Relaxed structures from a DFT study of these cases:
- Mg on In's site with added H near the interface of amorphous HfO2 on amorphous In2O3
- Mg on In's site near the interface of amorphous HfO2 on amorphous In2O3

They can include metastable forms and reference structures, such as a clean host or a free molecule. Learned potentials proposed many of the starting structures, and made any amorphous part.

A periodic cell (Hf40In51MgO158, charge +1), relaxed in r2SCAN:
250
Lattice="11 0 0 0 11 0 0 0 26.2338" pbc="T T T"
O 10.876 9.487 0.014
O 9.533 7.12 0.244
Hf 7.721 8.125 0.232
O 5.831 9.43 0.285
O 0.024 4.562 0.437
Hf 5.673 5.418 0.354
In 1.86 5.671 0.527
O 3.97 6.383 0.517
O 1.066 0.829 0.583
In 9.843 0.235 0.65
O 7.747 0.872 0.761
O 2.747 3.662 1.003
O 2.788 9.677 1.101
In 5.758 0.301 1.436
In 0.789 2.9 1.441
In 4.271 8.249 1.377
O 3.814 1.258 1.632
O 6.591 7.099 1.653
O 8.676 9.302 1.688
O 9.918 1.972 1.946
In 10.768 8.287 1.886
O 1.574 7.208 2.046
In 7.941 2.842 2.084
O 5.659 4.522 2.126
In 2.142 0.133 2.466
O 6.155 1.942 2.717
In 4.258 3.02 2.757
O 1.07 4.727 2.946
O 8.341 4.728 2.937
O 0.246 10.129 3.056
O 1.389 1.93 3.305
O 5.674 10.13 3.275
In 6.599 5.864 3.449
O 4.285 7.487 3.36
In 7.513 9.12 3.368
In 10.194 5.282 3.635
O 10.089 7.414 3.739
In 2.416 6.402 3.775
In 10.318 1.446 3.974
O 8.286 2.03 4.194
O 3.593 4.462 4.213
O 2.715 10.538 4.513
O 7.196 7.505 4.557
In 6.401 0.891 4.67
O 4.413 1.937 4.726
In 1.672 3.561 4.68
In 4.278 9.023 4.834
O 10.514 3.423 4.866
O 7.993 10.396 4.941
In 0.835 9.543 5.015
O 2.285 8.008 5.271
O 6.483 4.902 5.408
O 1.399 5.547 5.604
In 9.039 7.513 5.641
O 10.783 0.447 5.717
In 8.341 3.521 5.68
O 9.252 5.474 5.688
In 4.878 3.595 5.919
In 3.285 0.781 6.19
O 5.158 10.581 6.199
O 6.724 2.287 6.38
O 1.939 2.506 6.448
O 10.421 8.873 6.475
O 4.66 7.833 6.591
In 9.056 10.53 6.691
In 10.86 4.887 6.959
In 6.117 6.332 6.988
In 2.726 6.679 6.994
O 7.604 7.992 7.202
O 4.295 5.089 7.308
O 9.716 3.103 7.49
In 0.431 1.572 7.551
O 4.237 2.174 7.629
O 1.986 10.859 7.681
In 5.744 9.174 7.985
In 6.045 1.245 8.112
O 1.65 4.951 8.18
O 10.244 6.47 8.203
O 7.517 10.719 8.178
O 10.238 0.083 8.4
O 7.561 5.263 8.455
In 3.068 3.572 8.614
O 1.814 7.662 8.576
In 0.588 9.317 8.576
In 8.489 7.25 8.941
O 5.758 7.234 9.06
O 4.845 10.713 9.13
In 8.678 3.565 9.347
O 1.577 2.14 9.376
O 6.679 2.624 9.523
In 2.885 0.328 9.669
In 0.768 6.07 9.68
O 9.786 8.842 9.701
In 6.074 5.23 9.911
In 8.767 10.829 9.956
O 10.414 4.453 10.12
O 4.336 4.118 10.239
O 7.05 9.14 10.515
O 1.505 9.994 10.464
O 9.392 1.844 10.582
O 7.698 7.835 10.925
In 0.381 2.836 11.037
In 5.377 2.403 11.235
O 3.514 7.346 11.218
Mg 5.452 7.95 11.163
O 7.68 4.33 11.285
O 3.574 1.418 11.352
O 0.449 7.117 11.44
O 1.736 4.632 11.539
O 5.751 6.065 11.804
In 9.681 8.301 11.79
In 2.004 8.552 11.858
In 3.676 5.404 11.966
O 8.92 10.317 12.024
O 6.797 1.211 12.149
In 8.361 2.633 12.342
O 0.833 1.549 12.766
In 0.149 5.491 12.83
O 10.205 3.67 12.873
In 7.511 5.714 12.916
O 4.562 3.558 13.028
O 5.717 8.809 13.049
In 2.844 2.318 13.141
In 7.039 10.365 13.145
O 9.305 6.736 13.181
O 0.135 9.011 13.278
In 10.304 10.917 13.467
O 3.071 8.955 13.593
O 9.172 1.605 14.002
O 7.193 3.704 14.149
O 3.866 5.971 14.094
O 1.575 3.878 14.203
O 3.582 1.017 14.585
Hf 0.058 2.634 14.602
O 6.378 6.251 14.602
Hf 4.625 8.024 14.606
O 8.785 9.412 14.611
O 0.63 6.392 14.683
In 2.217 10.405 14.781
Hf 5.288 4.367 14.861
O 6.827 0.414 15.054
Hf 10.405 8.066 15.143
O 0.453 0.529 15.155
Hf 2.321 5.54 15.492
Hf 7.885 2.267 15.585
O 9.636 3.665 15.632
O 1.16 8.819 15.698
O 6.215 8.556 15.784
O 3.531 3.89 15.894
O 3.828 9.764 16.083
Hf 4.866 0.613 16.179
O 5.859 2.648 16.199
O 9.088 6.55 16.17
O 3.324 7.18 16.243
Hf 8.033 10.099 16.441
O 9.077 0.873 16.548
Hf 7.074 6.909 16.511
O 0.851 2.464 16.589
O 5.673 5.36 16.741
O 9.986 9.356 16.871
Hf 9.344 4.774 17.27
O 1.688 5.076 17.341
Hf 2.299 8.549 17.342
Hf 0.048 0.79 17.403
O 8.008 3.256 17.456
O 6.247 10.791 17.457
O 3.62 1.197 17.605
Hf 2.525 3.142 17.651
O 7.786 8.419 17.743
O 1.466 10.421 17.863
Hf 6.223 3.998 18.033
O 0.648 7.51 18.079
O 7.63 5.645 18.255
O 4.367 3.462 18.535
O 10.566 4.492 18.763
Hf 9.939 8.655 18.83
O 8.483 10.406 18.803
O 1.464 1.698 18.939
O 10.043 1.601 19.028
Hf 6.564 9.715 19.109
O 3.163 9.078 19.154
Hf 1.176 5.864 19.343
O 5.82 7.869 19.326
Hf 2.895 0.174 19.367
O 3.111 6.321 19.525
O 2.1 3.925 19.613
O 9.014 7.259 19.892
O 4.946 10.739 19.901
Hf 0.205 2.964 20.129
O 6.101 4.487 20.084
Hf 7.121 6.432 20.229
O 10.499 9.95 20.248
Hf 8.927 0.617 20.431
Hf 4.07 3.675 20.519
Hf 4.007 7.708 20.476
O 7.188 1.815 20.587
O 0.46 7.464 20.596
O 3.649 1.715 20.769
O 7.18 10.249 21.049
O 0.266 4.937 21.163
O 1.922 10.768 21.2
O 9.567 2.504 21.346
O 8.42 5.146 21.261
Hf 5.612 0.786 21.538
O 5.459 6.705 21.479
Hf 0.839 9.118 21.726
Hf 7.438 3.503 21.836
Hf 9.882 6.549 21.833
O 1.079 2.492 21.979
O 3.182 4.73 21.965
O 7.789 7.589 22.009
O 2.763 8.095 22.006
O 5.356 2.859 22.141
O 9.31 0.14 22.381
O 10.003 8.54 22.629
O 4.248 10.943 22.737
Hf 2.462 1.084 22.824
Hf 8.038 9.572 22.894
Hf 1.304 4.46 23.007
O 6.439 4.811 23.164
O 0.674 6.489 23.159
Hf 10.218 1.806 23.297
Hf 6.442 6.83 23.379
O 6.775 0.334 23.523
O 8.187 2.776 23.515
Hf 4.425 4.405 23.613
O 6.148 8.856 23.631
O 0.807 0.618 23.822
O 2.994 2.828 23.814
O 1.152 9.057 23.813
O 9.256 6.276 23.89
O 4.523 6.456 23.91
O 10.744 3.68 24.005
Hf 2.609 7.326 23.976
O 2.49 5.232 24.501
Hf 5.026 10.316 24.545
Hf 10.474 7.88 24.675
O 8.579 9.007 24.802
O 3.141 0.445 24.876
O 3.52 8.917 24.907
O 9.365 1.146 25.042
Hf 7.436 1.786 25.126
In 9.424 4.789 25.384
O 6.887 6.56 25.395
O 5.012 3.868 25.486
O 5.502 1.106 25.625
O 1.283 7.362 25.59
Hf 1.781 10.101 25.559
In 3.573 2.238 25.898
O 7.826 3.626 26.205

A periodic cell (Hf40In51MgO158, charge +1), relaxed in r2SCAN:
250
Lattice="11 0 0 0 11 0 0 0 26.2338" pbc="T T T"
O 10.87 9.485 0.036
Hf 7.719 8.12 0.249
Hf 5.592 5.436 0.326
O 9.525 7.126 0.266
O 5.826 9.431 0.286
O 0.007 4.552 0.438
O 3.906 6.404 0.538
O 1.071 0.843 0.577
In 1.819 5.675 0.558
In 9.857 0.236 0.658
O 7.753 0.837 0.775
O 2.743 3.663 1.022
O 2.765 9.68 1.111
In 5.752 0.295 1.44
In 0.784 2.9 1.441
In 4.27 8.273 1.373
O 3.81 1.261 1.646
O 6.536 7.133 1.683
O 8.632 9.248 1.764
O 9.919 1.966 1.947
In 10.714 8.304 1.921
In 7.936 2.809 2.052
O 5.643 4.513 2.084
O 1.494 7.213 2.064
In 2.117 0.152 2.454
O 6.138 1.942 2.722
In 4.24 3.04 2.772
O 8.399 4.734 2.774
O 1.068 4.731 2.953
O 0.205 10.171 3.07
O 1.374 1.947 3.317
O 5.643 10.119 3.284
In 6.691 5.801 3.362
O 4.201 7.554 3.354
In 7.461 9.061 3.448
In 10.184 5.269 3.62
In 2.377 6.447 3.784
O 10.071 7.409 3.792
In 10.301 1.456 3.978
O 8.273 2.06 4.184
O 3.582 4.514 4.253
O 2.655 10.621 4.531
O 7.201 7.391 4.624
In 6.359 0.925 4.663
O 4.358 2.004 4.741
In 1.676 3.576 4.687
In 4.188 9.11 4.783
O 10.523 3.425 4.899
In 0.8 9.62 5.038
O 7.917 10.411 4.958
O 6.486 4.836 5.301
O 2.234 8.066 5.277
O 9.204 5.426 5.636
O 1.392 5.58 5.615
O 10.681 0.475 5.747
In 8.326 3.473 5.732
In 9.192 7.462 5.755
In 4.853 3.667 5.965
In 3.218 0.863 6.218
O 5.084 10.663 6.181
O 6.678 2.283 6.368
O 1.834 2.566 6.511
O 4.652 7.914 6.504
O 10.447 8.94 6.518
In 6.246 6.534 6.561
In 8.95 10.49 6.73
In 10.837 4.851 6.924
In 2.715 6.738 6.983
O 7.654 8.105 7.129
O 4.473 5.309 7.362
In 0.305 1.586 7.568
O 4.183 2.323 7.597
O 9.636 3.16 7.556
O 1.916 10.933 7.7
In 5.629 9.306 7.899
In 5.969 1.301 8.11
O 10.084 6.496 8.064
O 1.624 5.011 8.184
O 7.417 10.732 8.216
O 10.125 0.099 8.428
O 7.433 5.417 8.469
O 1.736 7.716 8.526
In 0.525 9.39 8.584
In 2.879 3.504 8.697
In 8.317 7.342 8.97
O 5.793 7.601 9.098
O 4.729 10.811 9.067
O 1.428 2.13 9.419
O 6.627 2.712 9.415
In 8.532 3.708 9.442
In 5.579 5.517 9.414
In 0.597 6.182 9.567
In 2.825 0.376 9.737
O 9.72 8.828 9.689
In 8.674 10.916 10.019
O 4.204 4.185 10.169
O 10.316 4.581 10.198
O 1.453 10.02 10.478
O 9.353 1.915 10.59
O 7.029 9.312 10.761
In 0.288 2.876 11.084
O 7.66 7.973 11.05
In 5.493 2.623 11.212
O 3.479 7.376 11.186
Mg 5.407 8.031 11.156
O 3.644 1.571 11.272
O 7.521 4.141 11.4
O 0.462 7.123 11.393
O 5.706 6.079 11.501
O 1.738 4.543 11.627
In 9.704 8.327 11.792
In 1.972 8.563 11.863
O 6.81 1.146 11.979
In 3.663 5.441 11.964
O 8.992 10.349 12.054
In 8.355 2.564 12.451
In 7.431 5.833 12.634
O 0.857 1.518 12.787
In 0.12 5.488 12.783
O 10.221 3.635 12.913
O 4.583 3.632 12.991
O 9.287 6.672 13.039
In 6.998 10.336 13.037
In 2.866 2.352 13.083
O 5.686 8.746 13.082
O 0.165 8.97 13.284
In 10.371 10.891 13.485
O 3.057 9.047 13.556
O 9.224 1.538 14.06
O 3.928 6.028 14.091
O 7.13 3.373 14.182
O 1.62 3.826 14.252
O 6.606 5.982 14.528
O 3.631 1.05 14.564
Hf 0.087 2.611 14.628
O 0.682 6.369 14.633
Hf 4.527 8.083 14.642
O 8.836 9.283 14.631
Hf 5.386 4.272 14.841
In 2.246 10.454 14.808
O 6.854 0.325 15.021
O 0.477 0.507 15.199
Hf 10.466 8.028 15.177
Hf 2.371 5.493 15.472
Hf 7.913 2.168 15.651
O 9.63 3.6 15.658
O 6.209 8.414 15.74
O 1.208 8.82 15.706
O 3.586 3.865 15.897
O 3.864 9.735 16.044
Hf 4.9 0.609 16.167
O 9.188 6.496 16.188
O 5.88 2.566 16.295
O 3.318 7.155 16.267
Hf 7.136 6.814 16.419
Hf 8.057 10.003 16.41
O 9.102 0.764 16.589
O 0.852 2.436 16.628
O 5.714 5.318 16.699
O 10.023 9.3 16.9
Hf 9.368 4.721 17.288
O 1.71 5.044 17.326
Hf 0.068 0.742 17.424
Hf 2.3 8.506 17.371
O 6.265 10.713 17.418
O 8.03 3.201 17.509
O 3.623 1.152 17.59
Hf 2.549 3.115 17.639
O 7.784 8.348 17.708
O 1.493 10.382 17.886
Hf 6.238 3.964 18.029
O 0.671 7.47 18.092
O 7.645 5.61 18.239
O 4.382 3.426 18.545
O 10.591 4.45 18.78
Hf 9.945 8.611 18.845
O 8.493 10.328 18.832
O 10.057 1.552 19.043
O 1.485 1.659 18.958
Hf 6.572 9.673 19.091
O 3.196 9.039 19.174
Hf 1.194 5.82 19.348
Hf 2.914 0.143 19.37
O 5.835 7.842 19.377
O 3.131 6.277 19.541
O 2.115 3.89 19.613
O 9.028 7.203 19.899
O 4.972 10.742 19.871
Hf 0.223 2.92 20.134
O 6.117 4.456 20.084
Hf 7.131 6.393 20.221
O 10.516 9.909 20.26
Hf 8.932 0.575 20.438
Hf 4.078 3.649 20.52
Hf 4.021 7.659 20.503
O 7.202 1.782 20.595
O 0.473 7.426 20.606
O 3.655 1.687 20.782
O 7.171 10.219 21.056
O 0.28 4.902 21.174
O 1.939 10.726 21.211
O 9.581 2.467 21.35
O 8.425 5.115 21.281
Hf 5.618 0.756 21.525
O 5.468 6.639 21.507
Hf 0.847 9.082 21.735
Hf 7.446 3.469 21.84
Hf 9.89 6.515 21.841
O 1.088 2.454 21.992
O 3.185 4.701 21.973
O 7.793 7.562 22.008
O 2.772 8.047 22.032
O 5.365 2.835 22.141
O 9.316 0.101 22.386
O 10.004 8.506 22.64
O 4.261 10.91 22.735
Hf 2.476 1.052 22.825
Hf 8.034 9.537 22.894
Hf 1.308 4.43 23.017
O 6.458 4.765 23.2
O 0.657 6.453 23.182
Hf 10.23 1.768 23.295
Hf 6.473 6.785 23.392
O 6.782 0.291 23.535
O 8.198 2.726 23.509
Hf 4.432 4.374 23.61
O 6.148 8.812 23.644
O 0.821 0.579 23.832
O 3 2.799 23.823
O 1.151 9.023 23.823
O 9.228 6.253 23.906
O 10.745 3.643 24.01
O 4.549 6.415 23.964
Hf 2.616 7.294 24.001
O 2.49 5.209 24.506
Hf 5.033 10.291 24.547
Hf 10.464 7.853 24.689
O 8.572 8.988 24.815
O 3.152 0.419 24.88
O 3.519 8.893 24.927
O 9.377 1.102 25.041
Hf 7.448 1.735 25.116
In 9.41 4.74 25.37
O 6.884 6.542 25.434
O 4.988 3.853 25.498
O 5.506 1.09 25.631
O 1.273 7.345 25.599
Hf 1.775 10.086 25.551
In 3.565 2.22 25.909
O 7.843 3.555 26.177

A periodic cell (Hf40In51MgO158, net moment 1 μB), relaxed in r2SCAN:
250
Lattice="11 0 0 0 11 0 0 0 26.2338" pbc="T T T"
O 10.904 9.53 0.026
O 9.531 7.172 0.224
Hf 7.724 8.229 0.187
O 5.893 9.535 0.207
Hf 5.527 5.561 0.285
O 0.017 4.624 0.431
In 9.855 0.281 0.607
O 1.096 0.86 0.58
In 1.815 5.769 0.617
O 3.888 6.571 0.597
O 7.755 0.918 0.733
O 2.74 3.741 0.998
O 2.853 9.699 1.146
In 5.751 0.404 1.36
In 0.791 2.949 1.424
In 4.434 8.388 1.547
O 3.798 1.327 1.591
O 6.526 7.34 1.71
O 8.701 9.361 1.657
O 9.93 2.022 1.882
In 10.719 8.361 1.92
In 7.961 2.929 2.034
O 5.608 4.671 2.056
O 1.498 7.285 2.137
In 2.159 0.175 2.472
O 6.127 2.066 2.627
In 4.214 3.137 2.679
O 1.058 4.779 2.927
O 8.297 4.804 2.978
O 5.585 10.106 3.091
O 0.239 10.185 3.09
O 1.386 1.969 3.294
In 7.446 9.124 3.275
In 6.52 5.96 3.438
O 4.314 7.505 3.491
In 10.189 5.321 3.646
O 9.998 7.435 3.73
In 2.411 6.46 3.812
In 10.297 1.429 3.9
O 8.278 2.071 4.082
O 3.543 4.568 4.178
In 6.365 0.981 4.51
O 2.7 10.546 4.5
O 4.32 2.066 4.599
O 7.126 7.59 4.574
In 1.633 3.608 4.668
O 10.477 3.419 4.775
O 7.959 10.472 4.761
In 4.302 9.062 4.951
In 0.847 9.575 5.061
O 2.311 8.038 5.325
O 6.482 4.974 5.366
In 8.358 3.57 5.587
O 1.335 5.563 5.638
In 8.962 7.488 5.615
O 10.727 0.447 5.668
In 4.856 3.692 5.822
O 9.327 5.476 5.784
O 5.125 10.812 5.994
In 3.211 0.888 6.089
O 6.714 2.375 6.208
O 1.845 2.554 6.461
O 10.377 8.835 6.456
In 9.004 10.501 6.543
O 4.727 7.981 6.769
In 6.099 6.308 7.046
In 2.702 6.697 7.002
In 10.887 4.841 7.092
O 4.258 5.189 7.214
O 7.696 7.709 7.29
O 9.682 3.049 7.446
In 0.326 1.535 7.517
O 4.269 2.281 7.461
O 1.84 10.856 7.549
In 6.003 1.119 7.709
O 7.401 10.519 7.837
O 1.684 4.962 8.243
In 5.849 9.098 8.27
O 10.075 0.064 8.358
O 7.363 4.976 8.471
O 1.681 7.711 8.47
In 3.032 3.49 8.579
O 10.311 6.206 8.591
In 0.318 9.237 8.582
O 4.626 10.806 8.884
In 8.443 6.952 9.102
O 5.911 7.175 9.211
In 8.525 3.321 9.316
O 1.498 2.095 9.362
In 2.617 0.21 9.541
O 6.993 1.724 9.469
O 9.533 8.784 9.673
In 1.176 6.12 9.898
In 8.549 10.804 9.879
O 10.211 4.443 9.964
In 5.955 5.091 10.041
O 4.193 4.074 10.172
O 6.654 9.732 10.325
O 1.317 9.873 10.453
In 5.611 0.558 10.73
O 9.418 1.785 10.693
In 0.281 2.879 11.033
O 2.932 6.947 11.015
O 7.944 7.069 11.131
Mg 6.106 7.929 11.131
O 3.642 0.908 11.242
O 7.53 4.15 11.221
O 1.562 4.545 11.489
O 0.262 7.051 11.518
In 9.561 8.221 11.826
O 5.57 6.079 11.861
In 1.869 8.472 11.923
In 3.585 5.184 11.957
O 8.915 10.244 12.019
O 6.684 1.026 12.404
In 8.164 2.533 12.373
O 0.96 1.61 12.707
O 10.097 3.659 12.808
In 7.568 5.702 12.784
In 3.087 1.977 12.908
O 5.895 8.728 12.933
In 0.081 5.48 12.986
O 4.386 3.514 13.122
In 10.457 0.017 13.238
O 0.131 9.056 13.296
In 7.196 10.258 13.397
O 9.324 6.771 13.46
O 3.148 8.889 13.519
O 9.196 1.557 13.986
O 7.176 3.61 14.138
O 3.811 5.864 14.062
O 1.401 4.067 14.243
Hf 4.731 7.752 14.294
O 3.691 0.867 14.536
O 6.379 6.179 14.483
Hf 0.084 2.654 14.578
O 8.673 9.339 14.739
Hf 5.243 4.274 14.809
O 0.659 6.503 14.765
In 2.256 10.318 14.772
O 0.52 0.548 15.076
O 6.877 0.421 15.191
Hf 10.355 8.063 15.177
Hf 2.312 5.565 15.517
Hf 7.906 2.273 15.598
O 9.643 3.666 15.635
O 5.932 8.451 15.672
O 1.125 8.884 15.759
O 3.491 3.864 15.908
O 3.323 7.242 16.146
O 5.851 2.662 16.221
O 9.063 6.562 16.216
Hf 4.858 0.626 16.254
Hf 7.015 6.937 16.424
O 3.642 9.967 16.395
O 9.158 0.903 16.595
O 0.884 2.489 16.566
Hf 8.089 10.16 16.564
O 5.655 5.382 16.675
O 9.935 9.234 16.963
Hf 9.333 4.807 17.263
Hf 2.378 8.591 17.316
Hf 0.092 0.844 17.416
O 1.732 5.116 17.395
O 7.998 3.287 17.457
O 6.258 10.856 17.522
O 3.617 1.288 17.669
Hf 2.539 3.17 17.657
O 7.496 8.468 17.651
Hf 6.212 4.057 18.004
O 0.73 7.497 18.111
O 1.316 10.367 18.06
O 7.59 5.693 18.235
O 4.362 3.567 18.542
O 10.569 4.531 18.762
O 8.518 10.351 18.833
O 1.454 1.729 18.943
Hf 10.183 8.698 18.945
O 10.045 1.627 19.028
Hf 6.557 9.72 19.13
O 3.157 9.054 19.22
Hf 1.214 5.886 19.345
Hf 2.881 0.182 19.375
O 5.797 7.904 19.448
O 2.093 3.938 19.645
O 3.166 6.269 19.621
O 9.045 7.335 19.837
O 4.929 10.773 19.898
Hf 0.202 3.009 20.12
O 6.123 4.535 20.081
Hf 7.14 6.478 20.204
Hf 8.928 0.643 20.426
O 10.522 10.049 20.381
Hf 4.064 3.756 20.516
Hf 4.013 7.703 20.546
O 7.19 1.86 20.575
O 0.471 7.579 20.6
O 3.656 1.775 20.759
O 7.169 10.308 21.054
O 0.272 5.024 21.167
O 1.971 10.806 21.228
O 9.563 2.565 21.326
O 8.427 5.217 21.271
Hf 5.593 0.848 21.497
O 5.488 6.682 21.556
Hf 7.447 3.55 21.81
Hf 9.882 6.631 21.831
Hf 0.878 9.19 21.804
O 1.077 2.562 21.986
O 3.183 4.789 21.996
O 7.816 7.665 21.969
O 5.359 2.926 22.129
O 2.777 8.099 22.085
O 9.276 0.221 22.39
O 4.269 0.005 22.733
O 10.02 8.609 22.663
Hf 2.472 1.14 22.825
Hf 8.038 9.635 22.887
Hf 1.297 4.533 23.015
O 6.484 4.815 23.22
O 0.62 6.542 23.213
Hf 10.227 1.869 23.27
Hf 6.55 6.831 23.388
O 6.795 0.351 23.54
O 8.193 2.8 23.481
Hf 4.449 4.447 23.606
O 6.18 8.861 23.641
O 0.798 0.65 23.759
O 3.005 2.876 23.827
O 9.159 6.358 23.869
O 1.183 9.093 23.865
O 10.73 3.75 24
Hf 2.662 7.36 24.048
O 4.616 6.463 24.053
O 2.496 5.289 24.503
Hf 5.057 10.358 24.527
Hf 10.488 7.938 24.689
O 8.613 9.101 24.806
O 3.134 0.47 24.87
O 3.563 8.962 24.913
O 9.393 1.2 25.021
Hf 7.458 1.828 25.097
In 9.415 4.868 25.372
O 4.972 3.94 25.508
O 6.911 6.609 25.459
O 5.495 1.198 25.574
O 1.302 7.423 25.627
Hf 1.839 10.103 25.618
In 3.55 2.285 25.877
O 7.878 3.642 26.174

A periodic cell (Hf40In51MgO158, charge +1), relaxed in HSE06:
250
Lattice="11 0 0 0 11 0 0 0 26.2338" pbc="T T T"
O 10.867 9.489 0.07
Hf 5.514 5.495 0.329
O 9.513 7.146 0.307
Hf 7.707 8.099 0.282
O 5.802 9.428 0.297
O 0.006 4.513 0.424
O 1.064 0.855 0.59
In 1.765 5.675 0.646
O 3.827 6.448 0.566
In 9.875 0.252 0.658
O 7.775 0.796 0.771
O 2.732 3.662 1.026
O 2.749 9.707 1.129
In 5.766 0.299 1.448
In 0.786 2.892 1.444
In 4.247 8.306 1.396
O 3.821 1.279 1.665
O 6.465 7.103 1.662
O 8.59 9.194 1.825
O 9.918 1.955 1.968
In 7.952 2.808 2.05
In 10.674 8.328 1.978
O 5.626 4.523 2.065
O 1.432 7.23 2.101
In 2.11 0.17 2.475
O 6.168 1.941 2.721
O 8.419 4.737 2.744
In 4.263 3.05 2.783
O 1.045 4.754 2.949
O 0.213 10.167 3.091
O 1.358 1.968 3.32
In 6.721 5.781 3.332
O 5.634 10.12 3.259
O 4.127 7.61 3.365
In 7.431 9.085 3.505
In 10.17 5.281 3.646
In 2.335 6.496 3.81
O 10.072 7.401 3.854
In 10.294 1.526 4.004
O 8.278 2.126 4.216
O 3.572 4.521 4.248
O 2.631 10.662 4.55
O 7.19 7.37 4.597
In 6.349 0.957 4.681
O 4.378 2.033 4.748
In 1.69 3.604 4.675
In 4.151 9.138 4.79
O 10.558 3.469 4.935
O 7.892 10.457 4.967
In 0.788 9.678 5.068
O 6.46 4.824 5.276
O 2.211 8.112 5.313
O 9.168 5.425 5.638
O 1.397 5.613 5.614
O 10.654 0.519 5.742
In 8.29 3.488 5.788
In 9.214 7.456 5.817
In 4.84 3.688 5.978
O 5.058 10.651 6.095
In 3.245 0.881 6.245
O 6.673 2.271 6.411
O 1.854 2.595 6.501
In 6.252 6.533 6.494
O 4.663 7.923 6.515
O 10.415 9.001 6.527
In 8.93 10.542 6.729
In 10.826 4.863 6.9
In 2.681 6.786 6.992
O 7.63 8.06 7.124
O 4.436 5.376 7.354
In 0.316 1.631 7.546
O 4.201 2.374 7.597
O 9.614 3.208 7.572
O 1.863 10.984 7.678
In 5.626 9.345 7.832
O 10.048 6.514 8.028
In 5.984 1.33 8.2
O 1.582 5.038 8.179
O 7.379 10.71 8.169
O 10.093 0.205 8.408
O 7.327 5.458 8.413
O 1.661 7.753 8.511
In 0.479 9.454 8.59
In 2.871 3.553 8.655
O 4.61 10.856 8.872
In 8.301 7.345 8.991
O 5.827 7.822 9.249
O 1.435 2.188 9.414
O 6.626 2.804 9.423
In 5.516 5.681 9.392
In 8.496 3.793 9.456
In 0.546 6.205 9.545
In 2.816 0.439 9.719
O 9.637 8.968 9.677
In 8.707 0.015 10.017
O 4.17 4.273 10.114
O 10.28 4.607 10.192
O 1.458 10.075 10.441
O 9.368 1.976 10.672
O 6.731 0.312 10.825
O 7.989 7.311 11.035
In 0.302 2.941 11.083
O 3.695 1.635 11.23
In 5.488 2.799 11.177
O 3.397 7.391 11.188
Mg 5.301 8.002 11.175
O 0.415 7.144 11.361
O 7.481 4.143 11.462
O 5.618 6.066 11.493
O 1.69 4.615 11.623
In 9.655 8.285 11.769
In 1.913 8.61 11.821
In 3.614 5.456 11.95
O 6.747 1.111 12.06
O 8.882 10.265 12.071
In 8.415 2.645 12.492
In 7.489 5.964 12.532
O 0.871 1.552 12.768
In 0.135 5.553 12.819
O 10.248 3.697 12.948
O 5.713 8.783 12.931
O 4.569 3.636 12.972
In 2.906 2.296 13.077
O 0.179 9.018 13.222
O 9.425 6.808 13.344
In 7.105 10.217 13.262
O 3.063 9.107 13.481
In 10.335 10.867 13.483
O 9.245 1.522 14.045
O 3.942 6.05 14.06
O 7.1 3.159 14.165
O 1.684 3.797 14.239
O 6.711 5.817 14.448
O 3.643 1.018 14.569
Hf 0.129 2.616 14.604
Hf 4.465 8.086 14.571
O 8.832 9.345 14.637
O 0.756 6.337 14.679
Hf 5.448 4.199 14.798
In 2.222 10.439 14.78
O 6.879 0.285 15.079
Hf 10.416 7.93 15.11
O 0.491 0.522 15.18
Hf 2.442 5.457 15.467
O 6.209 8.327 15.497
Hf 7.954 2.107 15.694
O 9.631 3.532 15.684
O 1.158 8.825 15.683
O 3.643 3.828 15.887
O 3.85 9.722 16.022
Hf 4.906 0.591 16.188
O 9.157 6.423 16.186
O 3.341 7.175 16.212
O 5.913 2.526 16.317
Hf 7.117 6.771 16.343
Hf 8.088 9.949 16.485
O 9.161 0.695 16.617
O 0.906 2.462 16.606
O 5.741 5.273 16.642
O 9.915 9.005 16.925
Hf 9.355 4.691 17.299
O 1.818 5.035 17.345
Hf 2.308 8.525 17.312
Hf 0.119 0.803 17.428
O 6.282 10.722 17.444
O 8.036 3.162 17.537
O 3.616 1.101 17.599
Hf 2.596 3.101 17.64
O 7.49 8.318 17.635
O 1.408 10.338 17.934
Hf 6.25 3.948 18.02
O 0.77 7.428 18.101
O 7.632 5.583 18.234
O 4.415 3.382 18.556
O 10.636 4.439 18.747
O 8.541 10.205 18.83
O 1.504 1.651 18.945
Hf 10.123 8.57 18.942
O 10.074 1.534 19.042
O 3.197 9.011 19.146
Hf 6.578 9.63 19.096
Hf 1.251 5.79 19.337
Hf 2.919 0.109 19.398
O 5.821 7.836 19.476
O 2.144 3.861 19.612
O 3.172 6.236 19.61
O 9.011 7.237 19.875
O 4.97 10.693 19.901
Hf 0.24 2.911 20.133
O 6.13 4.442 20.083
Hf 7.131 6.38 20.236
O 10.553 9.938 20.337
Hf 8.955 0.527 20.437
Hf 4.105 3.627 20.529
Hf 4.02 7.658 20.541
O 7.223 1.756 20.612
O 0.439 7.466 20.573
O 3.672 1.658 20.785
O 0.297 4.9 21.146
O 7.199 10.201 21.051
O 1.973 10.694 21.235
O 9.613 2.423 21.341
O 8.441 5.104 21.278
Hf 5.641 0.728 21.53
O 5.457 6.608 21.543
Hf 7.45 3.456 21.844
Hf 0.864 9.074 21.802
Hf 9.893 6.513 21.855
O 1.113 2.446 21.984
O 3.2 4.659 21.977
O 7.804 7.525 22.031
O 5.383 2.814 22.132
O 2.76 8.04 22.069
O 9.303 0.085 22.396
O 10.002 8.486 22.671
Hf 2.507 1.057 22.831
O 4.276 10.917 22.758
Hf 8.029 9.52 22.911
Hf 1.32 4.427 22.996
O 0.683 6.451 23.132
O 6.461 4.75 23.199
Hf 10.245 1.742 23.283
Hf 6.457 6.772 23.409
O 6.787 0.261 23.544
O 8.211 2.696 23.5
Hf 4.431 4.362 23.625
O 6.134 8.801 23.633
O 0.845 0.551 23.808
O 3.028 2.782 23.839
O 9.277 6.218 23.936
O 1.132 8.994 23.883
O 10.761 3.617 23.984
O 4.553 6.396 24.029
Hf 2.596 7.269 24.047
O 2.495 5.188 24.472
Hf 5.028 10.276 24.569
Hf 10.443 7.841 24.735
O 8.547 8.958 24.832
O 3.163 0.428 24.905
O 3.493 8.899 24.947
O 9.404 1.079 25.032
Hf 7.473 1.7 25.119
In 9.434 4.669 25.342
O 6.875 6.527 25.444
O 4.988 3.863 25.515
O 5.524 1.08 25.642
O 1.231 7.261 25.608
Hf 1.771 10.113 25.569
In 3.591 2.228 25.93
O 7.909 3.484 26.171
